Relaxed point defects in Mg2CdSe3 (Cc)

Each is one defect in a periodic cell, named by the atoms that it adds and removes. Nearby atoms may have rearranged, and its site needn't be the most stable one. Unless it was free, the lattice is the bulk crystal's, which may come from another functional.

One interstitial P atom (Cd8Mg16PSe24, atomic moments summing to 0.5 μB), relaxed in r2SCAN+rVV10:
49
Lattice="6.1136 -6.3454 -6.9047 6.1136 6.3454 -6.9047 8.5395 -6.3454 6.9172" pbc="T T T"
Mg 11.073 -1.007 -10.276
Se 9.817 -3.081 -9.493
Se 13.493 -1.141 -9.531
Se 9.783 1.065 -9.509
Mg 13.465 -5.307 -7.013
Mg 6.147 -5.212 -6.861
Mg 9.8 -3.112 -6.938
Cd 13.435 -1.012 -6.882
Mg 9.775 1.063 -6.945
Se 8.465 -1.037 -6.252
Se 8.581 -5.198 -6.113
Se 15.835 -5.134 -6.055
Se 12.225 -3.253 -6.105
Se 8.527 3.117 -6.069
P 11.055 -0.798 -3.778
Mg 8.494 -1.123 -3.696
Mg 12.191 -7.417 -3.561
Cd 12.453 1.266 -3.552
Cd 8.554 -5.277 -3.467
Mg 4.806 -3.191 -3.521
Mg 12.205 -3.236 -3.53
Cd 4.921 1.085 -3.475
Mg 8.577 3.125 -3.513
Cd 15.804 -5.164 -3.397
Mg 15.932 -9.491 -3.349
Se 14.593 -7.415 -2.731
Se 7.208 -3.123 -2.726
Se 3.634 -1.088 -2.689
Se 7.442 0.995 -2.661
Se 10.972 -9.444 -2.611
Se 11.062 -5.345 -2.603
Se 14.559 -2.991 -2.56
Se 10.522 -1.808 -1.871
Mg 7.409 -3.053 -0.168
Mg 10.973 -9.443 -0.052
Cd 14.501 -7.358 -0.105
Mg 10.958 -5.221 -0.029
Mg 14.658 -3.113 -0.005
Cd 3.657 -1.063 -0.047
Se 6.126 -5.092 0.641
Cd 11.087 -0.992 0.563
Se 13.349 -9.545 0.842
Se 13.368 -5.154 0.794
Se 6.168 -1.03 0.792
Se 9.828 -7.345 0.869
Se 9.689 -3.255 1.028
Se 13.631 -0.991 1.003
Mg 9.761 -7.342 3.418
Se 8.701 -5.246 4.423

One interstitial P atom (Cd8Mg16PSe24, charge +2, atomic moments summing to 0.5 μB), loosely relaxed in r2SCAN+rVV10:
49
Lattice="6.1136 -6.3454 -6.9047 6.1136 6.3454 -6.9047 8.5395 -6.3454 6.9172" pbc="T T T"
Mg 11.086 -1.05 -10.359
Se 9.901 -3.136 -9.494
Se 13.503 -1.145 -9.53
Se 9.938 1.026 -9.433
P 7.208 -4.23 -7.307
Mg 19.026 -5.284 -7.18
Mg 13.614 -5.335 -6.908
Mg 9.977 -3.147 -6.948
Cd 13.398 -1.087 -6.892
Cd 6.213 -1.02 -6.909
Mg 9.746 0.99 -6.891
Mg 6.193 3.192 -6.915
Se 8.767 -5.367 -6.136
Se 16.116 -5.283 -6.147
Se 12.182 1.119 -6.09
Se 12.33 -3.312 -5.991
Se 8.699 -1.147 -5.961
Se 8.573 3.064 -5.974
Cd 16.024 -5.295 -3.468
Cd 5.075 1.07 -3.454
Cd 11.966 1.07 -3.539
Mg 12.315 -7.393 -3.423
Mg 4.969 -3.238 -3.436
Mg 12.343 -3.229 -3.441
Mg 8.684 -1.092 -3.405
Mg 8.667 3.145 -3.418
Mg 16.01 -9.529 -3.337
Cd 8.591 -5.282 -3.335
Se 3.788 -1.11 -2.663
Se 14.737 -7.457 -2.63
Se 7.369 -3.11 -2.556
Se 11.109 -5.304 -2.55
Se 14.733 -3.17 -2.548
Se 11.121 -1.162 -2.492
Se 7.551 1.024 -2.545
Se 11.071 -9.427 -2.434
Cd 3.875 -1.336 -0.08
Mg 11.07 -5.323 0.016
Mg 7.358 -3.167 0.008
Mg 10.794 -9.252 0.137
Cd 10.999 -1.407 0.202
Se 13.479 -5.214 0.828
Se 13.226 -9.407 0.935
Se 13.533 -1.065 0.908
Se 6.28 -1.048 0.929
Se 9.683 -3.425 1.029
Se 9.704 -7.219 1.061
Mg 9.896 -7.482 3.589
Se 8.684 -5.332 4.652

One interstitial Cl atom (Cd8ClMg16Se24, charge +1), relaxed in r2SCAN+rVV10:
49
Lattice="6.1136 -6.3454 -6.9047 6.1136 6.3454 -6.9047 8.5395 -6.3454 6.9172" pbc="T T T"
Se 11.256 -1.024 -12.67
Mg 11.001 -1.089 -10.132
Se 9.705 -3.166 -9.423
Se 13.428 -1.211 -9.43
Se 9.753 1 -9.384
Mg 13.432 -5.403 -6.934
Mg 9.801 -3.171 -6.861
Mg 6.094 3.19 -6.851
Cd 13.49 -1.1 -6.795
Mg 9.74 1.02 -6.824
Mg 6.184 -5.261 -6.733
Cd 17.406 -6.804 -6.344
Se 8.621 -5.275 -6.067
Se 12.224 -3.315 -6.085
Se 8.508 -1.097 -6.075
Se 12.179 1.072 -6.015
Se 8.492 3.07 -5.969
Se 15.746 -4.956 -5.892
Mg 12.241 -3.467 -3.559
Mg 8.297 -1.229 -3.552
Mg 12.162 -7.575 -3.464
Cd 8.517 -5.398 -3.442
Mg 4.764 -3.266 -3.436
Cd 4.835 1.007 -3.386
Cd 12.185 1.034 -3.374
Mg 8.493 3.058 -3.414
Cd 15.782 -5.232 -3.228
Mg 15.785 -9.648 -3.039
Se 10.826 -1.368 -2.978
Se 14.561 -7.49 -2.598
Se 11.026 -5.48 -2.6
Se 7.154 -3.292 -2.588
Se 3.586 -1.173 -2.598
Se 7.357 0.923 -2.571
Se 10.886 -9.564 -2.493
Se 14.514 -3.053 -2.48
Se 10.238 -2.324 -0.862
Mg 10.946 -5.065 -0.071
Cd 14.517 -7.365 0.05
Mg 7.397 -3.208 -0.04
Cd 3.691 -1.163 0.042
Mg 10.975 -9.34 0.053
Se 13.358 -9.588 0.928
Se 9.869 -7.23 0.924
Se 13.311 -5.162 0.881
Se 6.214 -1.165 0.896
Cl 9.368 -3.735 1.486
Mg 9.725 -7.409 3.474
Se 8.485 -5.436 4.557

One interstitial Cl atom (Cd8ClMg16Se24, atomic moments summing to 0.7 μB), loosely relaxed in r2SCAN+rVV10:
49
Lattice="6.1136 -6.3454 -6.9047 6.1136 6.3454 -6.9047 8.5395 -6.3454 6.9172" pbc="T T T"
Mg 10.953 -1.079 -10.203
Se 13.397 -1.178 -9.48
Se 9.76 1.03 -9.417
Se 9.748 -3.156 -9.347
Mg 13.401 -5.333 -6.891
Mg 9.731 1.027 -6.859
Mg 9.796 -3.162 -6.791
Cd 13.43 -1.124 -6.827
Mg 6.133 -5.322 -6.63
Se 12.193 1.133 -6.184
Se 8.596 -5.28 -6.034
Se 15.803 -5.098 -6.017
Se 8.552 -1.069 -5.983
Se 8.483 3.076 -5.985
Se 12.192 -3.286 -5.945
Cd 12.329 1.202 -3.56
Mg 12.232 -7.511 -3.513
Mg 4.755 -3.217 -3.469
Cd 8.552 -5.337 -3.386
Cd 15.81 -5.279 -3.359
Mg 12.142 -3.247 -3.37
Mg 8.513 -1.133 -3.413
Cd 4.854 1.026 -3.389
Mg 8.514 3.099 -3.429
Mg 15.818 -9.683 -2.908
Se 11.019 -0.989 -2.827
Se 7.156 -3.188 -2.694
Se 10.926 -9.486 -2.571
Se 14.605 -7.494 -2.555
Se 11.08 -5.46 -2.614
Se 3.565 -1.139 -2.604
Se 14.555 -3.114 -2.505
Se 7.36 0.99 -2.537
Se 10 -2.784 -0.62
Mg 7.468 -3.188 -0.117
Mg 10.968 -9.425 -0.015
Mg 10.884 -5.178 -0.017
Mg 14.62 -3.163 0.047
Cd 3.689 -1.144 0.042
Cd 11.231 -0.598 -0.048
Cd 14.57 -7.363 0.102
Se 6.227 -1.159 0.847
Se 13.342 -9.58 0.903
Se 9.822 -7.361 0.913
Se 13.298 -5.182 0.885
Se 13.513 -1.086 1.076
Cl 9.224 -4.053 1.809
Mg 9.686 -7.4 3.487
Se 8.48 -5.472 4.682

One interstitial Cl atom (Cd16ClMg32Se48, charge -1), relaxed in r2SCAN+rVV10:
97
Lattice="-14.6531 0 -0.0125 -7.3265 12.6908 -0.0062 4.9006 0 -13.8157" pbc="T T T"
Mg -6.096 7.396 -13.823
Mg -13.447 7.402 -13.69
Se -0.02 5.116 -13.075
Se -10.832 7.457 -13.104
Se -14.774 9.632 -13.098
Se -0.018 1.082 -13.007
Se -7.345 1.161 -13.012
Se -3.674 7.464 -13.017
Se -11.006 3.099 -12.945
Se -3.705 3.078 -12.934
Se -7.215 5.281 -12.931
Se -7.314 9.457 -12.935
Se -10.91 11.637 -12.942
Se -3.611 11.657 -12.934
Cl -13.473 7.413 -11.266
Cd -7.267 1.028 -10.365
Cd 0.054 1.134 -10.356
Mg -10.922 3.098 -10.369
Mg -3.585 3.181 -10.375
Mg -7.315 5.268 -10.375
Mg 0.072 5.42 -10.428
Cd -10.9 7.424 -10.363
Cd -3.723 7.424 -10.355
Mg -14.58 9.382 -10.437
Mg -7.299 9.524 -10.375
Mg -3.607 11.61 -10.374
Mg -10.943 11.681 -10.367
Se -4.909 5.2 -9.553
Se -15.829 11.513 -9.592
Se -8.515 11.618 -9.576
Se 2.551 1.01 -9.477
Se -4.77 1.097 -9.485
Se -8.521 3.198 -9.491
Se -1.179 3.314 -9.499
Se -12.107 5.119 -9.476
Se -8.4 7.4 -9.464
Se -4.918 9.617 -9.47
Se -12.123 9.69 -9.397
Se -1.337 7.401 -9.321
Cd -15.842 11.588 -6.954
Mg -12.193 1.046 -6.937
Mg -4.866 1.052 -6.933
Mg -8.513 3.195 -6.934
Mg -1.184 3.214 -6.941
Cd -12.177 5.249 -6.876
Cd -4.847 5.267 -6.912
Mg -8.509 7.394 -6.91
Mg -4.847 9.538 -6.913
Mg -12.174 9.554 -6.89
Cd -8.518 11.605 -6.934
Mg -15.911 7.397 -6.835
Se -9.76 1.111 -6.147
Se -2.433 1.119 -6.143
Se -13.442 7.46 -6.108
Se -6.086 7.46 -6.087
Se -13.451 3.077 -6.025
Se -6.114 3.1 -6.035
Se -9.666 5.292 -6.02
Se -2.377 5.263 -5.963
Se -9.763 9.444 -6.028
Se -17.123 9.478 -5.977
Se -6.027 11.637 -6.03
Se -13.358 11.658 -6.022
Cd -9.736 1.099 -3.506
Cd -2.407 1.062 -3.502
Mg -13.413 3.131 -3.478
Mg -6.085 3.165 -3.474
Mg -9.777 5.304 -3.477
Cd -13.436 7.425 -3.459
Mg -9.769 9.492 -3.482
Mg -6.099 11.634 -3.472
Mg -13.431 11.67 -3.477
Mg -2.453 5.301 -3.411
Cd -6.046 7.427 -3.431
Mg -17.088 9.499 -3.422
Se -14.658 5.206 -2.686
Se -7.357 5.24 -2.7
Se -18.319 11.616 -2.705
Se -11.004 11.579 -2.673
Se 0.071 1.04 -2.563
Se -7.257 1.077 -2.568
Se -11.01 3.243 -2.591
Se -3.675 3.203 -2.612
Se -10.937 7.401 -2.57
Se -14.662 9.616 -2.601
Se -7.373 9.584 -2.629
Se -3.58 7.405 -2.482
Mg -3.65 3.116 -0.056
Cd -7.392 5.241 -0.054
Mg -7.388 9.571 -0.072
Cd -18.298 11.696 -0.06
Mg -14.659 1.05 -0.014
Mg -7.335 1.052 -0.007
Mg -10.979 3.194 -0.024
Cd -14.6 5.233 -0.037
Mg -14.598 9.562 -0.041
Cd -10.986 11.614 -0.018

One interstitial Al atom (AlCd8Mg16Se24, charge +3), relaxed in r2SCAN+rVV10:
49
Lattice="6.1136 -6.3454 -6.9047 6.1136 6.3454 -6.9047 8.5395 -6.3454 6.9172" pbc="T T T"
Al 13.474 -1.042 -12.09
Mg 10.831 -1.053 -10.249
Se 13.436 -1.092 -9.7
Se 9.807 1.106 -9.454
Se 9.726 -3.167 -9.445
Mg 13.513 -5.282 -6.912
Mg 9.777 -3.097 -6.921
Mg 9.775 0.986 -6.937
Cd 13.389 -1.065 -6.591
Se 15.922 -5.2 -6.079
Se 12.151 -3.291 -6.063
Se 12.159 1.169 -6.125
Se 8.473 -5.424 -6.032
Se 8.587 -1.051 -6.019
Se 8.466 3.299 -5.985
Mg 12.249 -7.417 -3.463
Mg 4.917 -3.204 -3.496
Mg 12.251 -3.215 -3.493
Mg 8.587 -1.045 -3.474
Cd 4.925 1.08 -3.471
Cd 12.23 1.102 -3.465
Cd 15.853 -5.297 -3.439
Cd 8.679 -5.067 -3.257
Mg 8.642 3.021 -3.332
Se 3.657 -1.12 -2.751
Se 14.653 -7.479 -2.653
Se 11.026 -1.122 -2.708
Se 11.007 -9.444 -2.573
Se 11.135 -5.307 -2.569
Se 14.643 -3.09 -2.648
Se 7.284 -3.037 -2.55
Se 7.392 1.008 -2.553
Mg 14.57 -11.51 -0.171
Mg 14.573 -3.281 -0.158
Cd 3.978 -1.066 -0.22
Cd 10.676 -1.077 -0.148
Mg 11.034 -9.487 -0.027
Cd 14.641 -7.427 -0.031
Mg 11.022 -5.318 -0.022
Mg 7.401 -3.163 0
Se 9.813 -7.404 0.82
Se 13.42 -5.26 0.821
Se 13.411 -9.57 0.884
Se 9.796 -3.277 0.877
Se 6.279 -1.05 0.9
Se 13.646 -1.046 0.933
Mg 9.776 -7.4 3.383
Mg 9.774 -3.184 3.43
Se 8.62 -5.305 4.248

One interstitial Al atom (AlCd8Mg16Se24, charge +1), loosely relaxed in r2SCAN+rVV10:
49
Lattice="6.1136 -6.3454 -6.9047 6.1136 6.3454 -6.9047 8.5395 -6.3454 6.9172" pbc="T T T"
Mg 10.967 -1.047 -10.441
Se 13.439 -1.033 -9.779
Se 9.759 -3.091 -9.511
Se 9.921 1.041 -9.434
Cd 13.418 -1.222 -7.249
Mg 9.767 -3.167 -6.965
Mg 13.467 -5.331 -6.917
Cd 6.129 -1.101 -6.886
Mg 9.805 0.991 -6.887
Mg 6.181 3.146 -6.853
Se 8.532 -5.241 -6.169
Se 12.174 -3.277 -6.108
Se 15.864 -5.187 -6.031
Se 8.627 -1.087 -6.006
Se 12.262 1.076 -6.012
Se 8.605 3.065 -6.027
Al 13.481 -0.699 -4.449
Mg 12.267 -7.258 -3.452
Cd 8.639 -5.149 -3.534
Mg 4.955 -3.219 -3.459
Mg 12.357 -3.087 -3.48
Mg 8.528 -1.033 -3.454
Cd 4.943 1.12 -3.456
Mg 8.554 3.171 -3.496
Cd 15.965 -5.324 -3.376
Cd 11.967 1.368 -3.179
Se 14.653 -7.481 -2.615
Se 11.107 -5.15 -2.597
Se 3.786 -1.108 -2.617
Se 10.948 -1.025 -2.601
Se 7.432 1.091 -2.563
Se 14.756 -3.161 -2.478
Se 7.332 -3.096 -2.542
Se 10.863 -9.163 -2.44
Mg 14.629 -11.662 0.008
Mg 11.033 -5.231 -0.039
Mg 7.372 -3.154 0.012
Cd 3.711 -1.09 0.035
Mg 10.979 -9.439 0.12
Cd 10.961 -1.036 0.052
Se 13.428 -5.257 0.827
Se 13.485 -1.086 0.84
Se 13.4 -9.606 0.901
Se 9.775 -7.293 0.915
Se 9.757 -3.231 0.887
Se 6.202 -1.071 0.918
Mg 9.791 -3.175 3.432
Mg 9.939 -7.461 3.579
Se 8.559 -5.284 4.308

One interstitial Al atom (AlCd16Mg32Se48, charge +2, atomic moments summing to 0.5 μB), relaxed in r2SCAN+rVV10:
97
Lattice="-14.6531 0 -0.0125 -7.3265 12.6908 -0.0062 4.9006 0 -13.8157" pbc="T T T"
Se -7.323 1.079 -12.99
Se 0.029 1.149 -12.992
Se -3.68 7.407 -12.997
Se -10.989 7.492 -13.005
Se -3.667 3.084 -12.922
Se -11.011 3.162 -12.932
Se -7.261 5.281 -12.92
Se 0.069 5.309 -12.91
Se -7.31 9.42 -12.92
Se -14.666 9.507 -12.922
Se -10.818 11.639 -12.914
Se -3.52 11.645 -12.919
Al -15.774 11.663 -12.119
Mg -10.987 3.182 -10.374
Mg -3.603 3.176 -10.361
Mg -7.306 5.331 -10.364
Mg 0.022 5.279 -10.351
Cd -10.937 7.405 -10.359
Cd -3.653 7.389 -10.351
Mg -7.308 9.497 -10.357
Mg -10.946 11.627 -10.352
Cd 0.004 1.09 -10.345
Mg -14.551 9.367 -10.253
Mg -3.784 11.643 -10.27
Cd -7.189 1.28 -10.215
Se -12.218 5.247 -9.554
Se -15.86 11.596 -9.617
Se -8.533 11.579 -9.553
Se 2.508 1.093 -9.459
Se -1.223 3.248 -9.459
Se -8.596 3.305 -9.458
Se -4.896 5.21 -9.547
Se -8.462 7.411 -9.462
Se -4.904 9.548 -9.465
Se -12.179 9.582 -9.464
Se -4.736 1.055 -9.448
Se -1.168 7.359 -9.447
Mg -12.222 1.068 -6.907
Mg -4.851 1.069 -6.877
Mg -8.514 3.228 -6.885
Mg -1.192 3.199 -6.897
Cd -12.186 5.28 -6.907
Cd -4.856 5.261 -6.898
Mg -15.855 7.365 -6.895
Mg -8.539 7.395 -6.903
Mg -12.165 9.523 -6.895
Mg -4.876 9.526 -6.898
Cd -8.518 11.61 -6.905
Cd -15.85 11.613 -6.765
Se -9.78 1.139 -6.133
Se -2.43 1.115 -6.098
Se -6.112 7.449 -6.107
Se -13.437 7.467 -6.102
Se -17.115 9.427 -6.052
Se -13.444 3.122 -6.032
Se -6.119 3.104 -6.02
Se -9.7 5.302 -6.01
Se -2.371 5.282 -6.001
Se -9.771 9.452 -6.025
Se -13.329 11.638 -6.036
Se -6.02 11.639 -6.031
Cd -9.714 1.123 -3.487
Cd -2.445 1.111 -3.465
Mg -13.413 3.187 -3.487
Mg -6.081 3.158 -3.464
Mg -9.771 5.298 -3.461
Mg -2.44 5.305 -3.453
Cd -13.407 7.428 -3.463
Cd -6.086 7.389 -3.477
Mg -17.048 9.48 -3.491
Mg -9.754 9.482 -3.478
Mg -13.408 11.64 -3.472
Mg -6.115 11.644 -3.487
Se -14.669 5.245 -2.657
Se -7.347 5.221 -2.651
Se -18.316 11.589 -2.747
Se -10.973 11.58 -2.671
Se -7.238 1.051 -2.57
Se 0.074 1.069 -2.61
Se -11.017 3.238 -2.574
Se -3.687 3.261 -2.562
Se -10.918 7.399 -2.566
Se -3.598 7.418 -2.564
Se -14.662 9.598 -2.581
Se -7.338 9.579 -2.614
Cd -18.06 11.625 -0.185
Mg -14.715 1.2 -0.124
Mg -7.384 9.401 -0.113
Cd -11.108 11.612 -0.05
Mg -7.281 1.076 -0.019
Mg -3.655 3.23 -0.014
Mg -10.921 3.275 -0.041
Cd -7.308 5.232 -0.019
Cd -14.639 5.316 -0.026
Mg -18.268 7.325 -0.046
Mg -10.999 7.366 -0.021
Mg -14.594 9.519 -0.031

One interstitial N atom (Cd8Mg16NSe24, charge -3), loosely relaxed in r2SCAN+rVV10:
49
Lattice="6.1136 -6.3454 -6.9047 6.1136 6.3454 -6.9047 8.5395 -6.3454 6.9172" pbc="T T T"
Mg 10.924 -1.051 -10.252
Mg 14.686 -3.184 -10.19
Se 9.72 -3.158 -9.432
Se 13.381 -1.114 -9.415
Se 9.807 1.109 -9.431
Mg 6.487 -5.807 -7.108
Mg 6.487 3.689 -7.108
Mg 9.771 -3.107 -6.864
Mg 9.761 1.028 -6.862
Mg 13.347 -5.335 -6.815
Cd 13.677 -1.08 -6.748
Se 15.815 -5.215 -6.122
Se 12.204 1.054 -6.119
Se 12.191 -3.186 -6.042
Se 8.542 -1.045 -6.014
Se 8.668 -5.044 -5.81
Se 8.648 2.922 -5.74
Mg 5.004 -3.259 -3.608
Cd 4.999 1.139 -3.616
Cd 15.849 -5.287 -3.465
Mg 12.115 -3.25 -3.483
Mg 8.502 -1.037 -3.452
Cd 12.105 1.15 -3.463
Mg 12.203 -7.398 -3.443
Cd 8.566 -5.262 -3.253
Se 3.957 -1.117 -2.899
Se 14.479 -3.233 -2.735
Se 10.929 -1.114 -2.659
Se 14.627 -7.465 -2.612
Se 7.307 -3.083 -2.466
Se 7.403 1.055 -2.454
Se 10.957 -9.385 -2.412
Se 11.063 -5.339 -2.421
N 1.303 -1.061 -0.88
Cd 3.309 -1.078 -0.146
Cd 10.94 -1.082 0.008
Cd 14.506 -7.434 0.097
Mg 11.1 -5.313 0.149
Mg 7.244 -3.118 0.087
Mg 11.111 -9.489 0.154
Se 13.58 -5.011 0.686
Se 13.566 -9.823 0.772
Se 9.691 -3.261 0.864
Se 5.986 -1.057 0.915
Se 9.983 -7.402 1.143
Se 13.296 -1.061 1.072
Mg 9.748 -3.168 3.428
Mg 9.851 -7.401 4.073
Se 8.46 -5.151 4.182

One interstitial N atom (Cd8Mg16NSe24, charge -1), loosely relaxed in r2SCAN+rVV10:
49
Lattice="6.1136 -6.3454 -6.9047 6.1136 6.3454 -6.9047 8.5395 -6.3454 6.9172" pbc="T T T"
Mg 14.518 -2.945 -10.506
Mg 11.38 -1.11 -10.505
N 13.426 -1.214 -10.385
Se 9.77 -3.091 -9.662
Se 9.979 0.945 -9.593
Se 13.026 -1.877 -8.568
Mg 13.481 -5.086 -7.101
Mg 9.95 -3.113 -7.085
Mg 6.183 -5.262 -6.973
Mg 9.863 1.018 -7.029
Mg 6.204 3.22 -6.961
Cd 13.557 -0.855 -6.292
Se 8.614 -5.169 -6.206
Se 15.884 -5.151 -6.157
Se 8.62 3.084 -6.166
Se 8.687 -1.08 -6.137
Se 12.199 -3.25 -5.837
Mg 12.232 -7.333 -3.552
Cd 8.38 -5.664 -3.555
Mg 8.565 -1.168 -3.568
Cd 15.992 -5.276 -3.5
Mg 4.957 -3.234 -3.517
Cd 4.947 1.073 -3.506
Mg 12.188 -3.267 -3.324
Cd 12.094 1.2 -3.321
Se 7.489 1.008 -2.766
Se 14.658 -7.444 -2.722
Se 7.368 -3.264 -2.657
Se 3.746 -1.144 -2.668
Se 10.973 -1.108 -2.668
Se 10.854 -9.287 -2.601
Se 10.922 -5.356 -2.572
Se 14.665 -3.141 -2.601
Cd 14.713 -7.41 -0.068
Mg 7.362 -3.067 -0.098
Mg 11.01 -9.414 -0.049
Mg 11.04 -5.255 -0.029
Cd 3.74 -1.045 -0.014
Cd 10.992 -1.02 -0.019
Se 13.478 -5.209 0.739
Se 13.515 -1.024 0.749
Se 13.433 -9.564 0.821
Se 9.753 -3.211 0.817
Se 6.268 -0.919 0.782
Se 6.067 -5.023 0.935
Se 10.005 -7.325 1.05
Mg 9.784 -3.199 3.377
Mg 9.83 -7.385 3.579
Se 8.561 -5.266 4.292

One interstitial N atom (Cd8Mg16NSe24, charge +1, atomic moments summing to 1.3 μB), loosely relaxed in r2SCAN+rVV10:
49
Lattice="6.1136 -6.3454 -6.9047 6.1136 6.3454 -6.9047 8.5395 -6.3454 6.9172" pbc="T T T"
Mg 10.936 -1.026 -10.386
Se 13.391 -1.054 -9.599
Se 9.837 1.125 -9.568
Se 9.69 -3.065 -9.504
Cd 13.692 -1.522 -7.081
Mg 9.813 1.286 -7.04
Mg 13.42 -5.308 -6.921
Mg 9.73 -3.049 -6.95
Cd 6.193 -0.959 -6.899
Mg 6.116 -5.276 -6.819
Se 15.846 -5.192 -6.12
Se 8.529 -5.122 -6.065
Se 8.727 -0.86 -6.067
Se 12.124 -3.283 -6.011
Se 8.483 3.205 -6.047
Se 12.759 0.731 -5.592
Cd 15.858 -5.233 -3.468
Mg 4.881 -3.119 -3.537
Mg 8.526 -0.946 -3.518
Mg 8.521 3.192 -3.507
Mg 12.224 -7.349 -3.424
Cd 8.562 -5.186 -3.428
Mg 12.224 -3.194 -3.441
Cd 4.856 1.128 -3.446
Cd 12.173 1.07 -2.8
Se 7.277 -3.011 -2.662
Se 14.638 -7.418 -2.629
Se 14.605 -3.087 -2.556
Se 10.906 -1.171 -2.578
Se 3.652 -1.073 -2.628
Se 7.362 1.123 -2.569
Se 10.91 -9.378 -2.543
Se 11.033 -5.267 -2.532
Mg 7.094 -3.057 -0.141
Mg 11.052 -9.478 0.031
Mg 10.954 -5.249 0.015
Mg 14.611 -3.107 0.006
Cd 3.616 -0.964 0.015
Cd 10.856 -1.148 0.1
N 5.689 -4.598 0.284
Se 13.459 -9.498 0.834
Se 13.377 -5.179 0.827
Se 9.887 -7.404 0.945
Se 9.514 -3.296 0.876
Se 6.101 -0.996 0.927
Se 13.398 -1.025 0.881
Mg 9.708 -3.165 3.444
Mg 9.771 -7.407 3.515
Se 8.645 -5.29 4.443

One interstitial N atom (Cd8Mg16NSe24, charge +3), loosely relaxed in r2SCAN+rVV10:
49
Lattice="6.1136 -6.3454 -6.9047 6.1136 6.3454 -6.9047 8.5395 -6.3454 6.9172" pbc="T T T"
Mg 11.052 -1.084 -10.3
Se 13.545 -1.197 -9.605
Se 9.832 -3.152 -9.463
Se 9.965 1.069 -9.511
Mg 18.959 -5.359 -7.777
Mg 9.782 1.016 -6.96
Mg 13.565 -5.26 -6.869
Mg 9.693 -3.439 -6.91
Cd 13.402 -1.235 -6.924
Cd 6.325 -1.016 -6.937
Mg 6.316 3.202 -6.938
N 8.542 -5.232 -6.391
Se 16.074 -5.181 -6.093
Se 12.136 -3.332 -5.983
Se 8.78 -1.17 -6.014
Se 8.681 3.148 -5.986
Se 7.097 -5.277 -5.554
Cd 12.554 1.151 -3.883
Mg 8.801 -0.966 -3.465
Mg 15.967 -9.517 -3.402
Mg 12.322 -7.413 -3.41
Cd 16 -5.241 -3.413
Mg 4.957 -3.134 -3.411
Mg 12.341 -3.145 -3.426
Cd 5.089 1.109 -3.435
Mg 8.81 3.086 -3.421
Cd 8.666 -5.276 -2.675
Se 3.721 -1.035 -2.673
Se 14.748 -7.424 -2.648
Se 14.738 -3.091 -2.564
Se 7.43 -2.999 -2.629
Se 11.274 -0.932 -2.553
Se 11.246 -9.584 -2.47
Se 11.217 -5.273 -2.492
Se 7.565 1.053 -2.518
Mg 7.318 -3.018 -0.048
Cd 10.763 -1.201 0.03
Cd 3.691 -1.015 -0.05
Mg 11.002 -9.308 0.073
Mg 11.173 -5.285 0.067
Se 6.162 -5.23 0.51
Se 13.653 -9.701 0.831
Se 13.587 -5.204 0.844
Se 13.753 -0.854 0.843
Se 9.804 -7.299 0.907
Se 9.722 -3.329 0.921
Se 6.154 -0.957 0.927
Mg 9.816 -7.364 3.48
Se 8.683 -5.263 4.4

One interstitial N atom (Cd8Mg16NSe24, charge -2, atomic moments summing to 0.7 μB), relaxed in r2SCAN+rVV10:
49
Lattice="6.1136 -6.3454 -6.9047 6.1136 6.3454 -6.9047 8.5395 -6.3454 6.9172" pbc="T T T"
Mg 14.702 -3.177 -10.19
Mg 10.932 -1.04 -10.216
Se 9.727 -3.153 -9.421
Se 13.392 -1.121 -9.411
Se 9.809 1.117 -9.408
Mg 6.439 3.652 -6.957
Mg 9.76 -3.2 -6.86
Mg 9.763 0.97 -6.853
Mg 13.351 -5.335 -6.823
Cd 13.647 -1.101 -6.735
Se 15.795 -5.179 -6.069
Se 12.202 1.046 -6.114
Se 8.592 -5.249 -5.989
Se 12.174 -3.217 -5.988
Se 8.558 -1.113 -5.994
Se 8.659 2.928 -5.77
Mg 5.01 -3.277 -3.59
Cd 5.01 1.168 -3.595
Mg 15.88 -9.453 -3.487
Mg 12.219 -7.389 -3.467
Cd 12.096 1.165 -3.469
Cd 8.589 -5.327 -3.375
Cd 15.848 -5.202 -3.412
Mg 12.177 -3.184 -3.422
Mg 8.522 -1.052 -3.434
Se 3.967 -1.112 -2.852
Se 14.638 -7.408 -2.619
Se 14.553 -3.087 -2.617
Se 10.944 -1.08 -2.621
Se 11.076 -5.308 -2.479
Se 7.345 -3.144 -2.528
Se 7.421 1.054 -2.467
Se 10.969 -9.367 -2.418
N 1.229 -1.068 -0.878
Mg 14.828 -12.124 -0.236
Cd 3.392 -1.211 -0.198
Mg 7.266 -3.155 0.037
Cd 10.888 -1.052 0.041
Cd 14.533 -7.442 0.082
Mg 11.087 -5.303 0.104
Mg 11.086 -9.474 0.152
Se 13.567 -5.039 0.703
Se 13.536 -9.804 0.789
Se 9.695 -3.26 0.86
Se 6.025 -1.087 0.886
Se 9.973 -7.379 1.141
Se 13.26 -1.059 1.105
Mg 9.911 -7.277 4.003
Se 8.468 -5.1 4.167
